Relaxed point defects in YCeN2 (R-3m)

Each is one defect in a periodic cell, named by the atoms that it adds and removes. Nearby atoms may have rearranged, and its site needn't be the most stable one. Unless it was free, the lattice is the bulk crystal's, which may come from another functional.

O in place of one N atom (Ce16N31OY16), relaxed in PBEsol:
64
Lattice="6.9623 -4.0197 -5.6852 0 8.0394 -5.6852 6.9623 4.0197 5.6852" pbc="T T T"
N 6.966 -2.006 -7.102
N 5.232 1.019 -7.097
N 8.701 1.019 -7.096
N 3.499 4.021 -7.097
N 10.434 4.021 -7.096
N 1.745 7.036 -7.102
N 5.233 7.025 -7.096
N 8.699 7.025 -7.096
N 12.187 7.036 -7.102
O 6.967 4.022 -7.003
Y 5.225 -1.004 -5.686
Y 3.486 2.013 -5.685
Y 6.966 1.995 -5.671
Y 1.743 5.027 -5.686
Y 5.211 5.036 -5.671
Y 8.722 5.036 -5.671
N 5.231 -3.016 -4.272
N 3.485 0.002 -4.272
N 6.966 -0.011 -4.271
N 1.745 3.017 -4.272
N 5.231 3.02 -4.281
N 8.702 3.02 -4.281
N 0.004 6.038 -4.272
N 3.474 6.038 -4.271
N 6.966 6.025 -4.281
N 10.459 6.038 -4.27
Ce 6.966 -2 -2.857
Ce 1.751 7.033 -2.857
Ce 12.182 7.033 -2.857
Ce 3.486 -2.008 -2.843
Ce 1.745 1.008 -2.843
Ce 5.224 1.006 -2.84
Ce 8.709 1.006 -2.84
Ce 0.004 4.023 -2.843
Ce 3.484 4.021 -2.84
Ce 6.966 4.022 -2.838
Ce 10.449 4.02 -2.84
Ce 5.226 7.039 -2.84
Ce 8.706 7.039 -2.84
N 3.486 2.013 -1.413
N 6.966 2.012 -1.413
N 10.446 2.013 -1.413
N 5.225 5.027 -1.413
N 8.707 5.027 -1.414
N 6.966 8.04 -1.413
Y 0.004 0.002 -0.003
Y 3.484 0.004 -0.001
Y 6.966 0.001 0
Y 10.448 0.004 -0.001
Y 1.746 3.015 -0.001
Y 5.225 3.017 0.001
Y 8.707 3.017 0.001
Y 3.484 6.032 0
Y 6.966 6.032 0.001
Y 5.228 9.046 -0.001
N 1.739 1.004 1.413
N 5.226 1.007 1.414
N 8.707 1.007 1.413
N 3.485 4.022 1.414
N 6.966 4.022 1.415
N 5.225 7.037 1.413
Ce 3.484 2.012 2.842
Ce 6.966 2.012 2.842
Ce 5.225 5.027 2.842
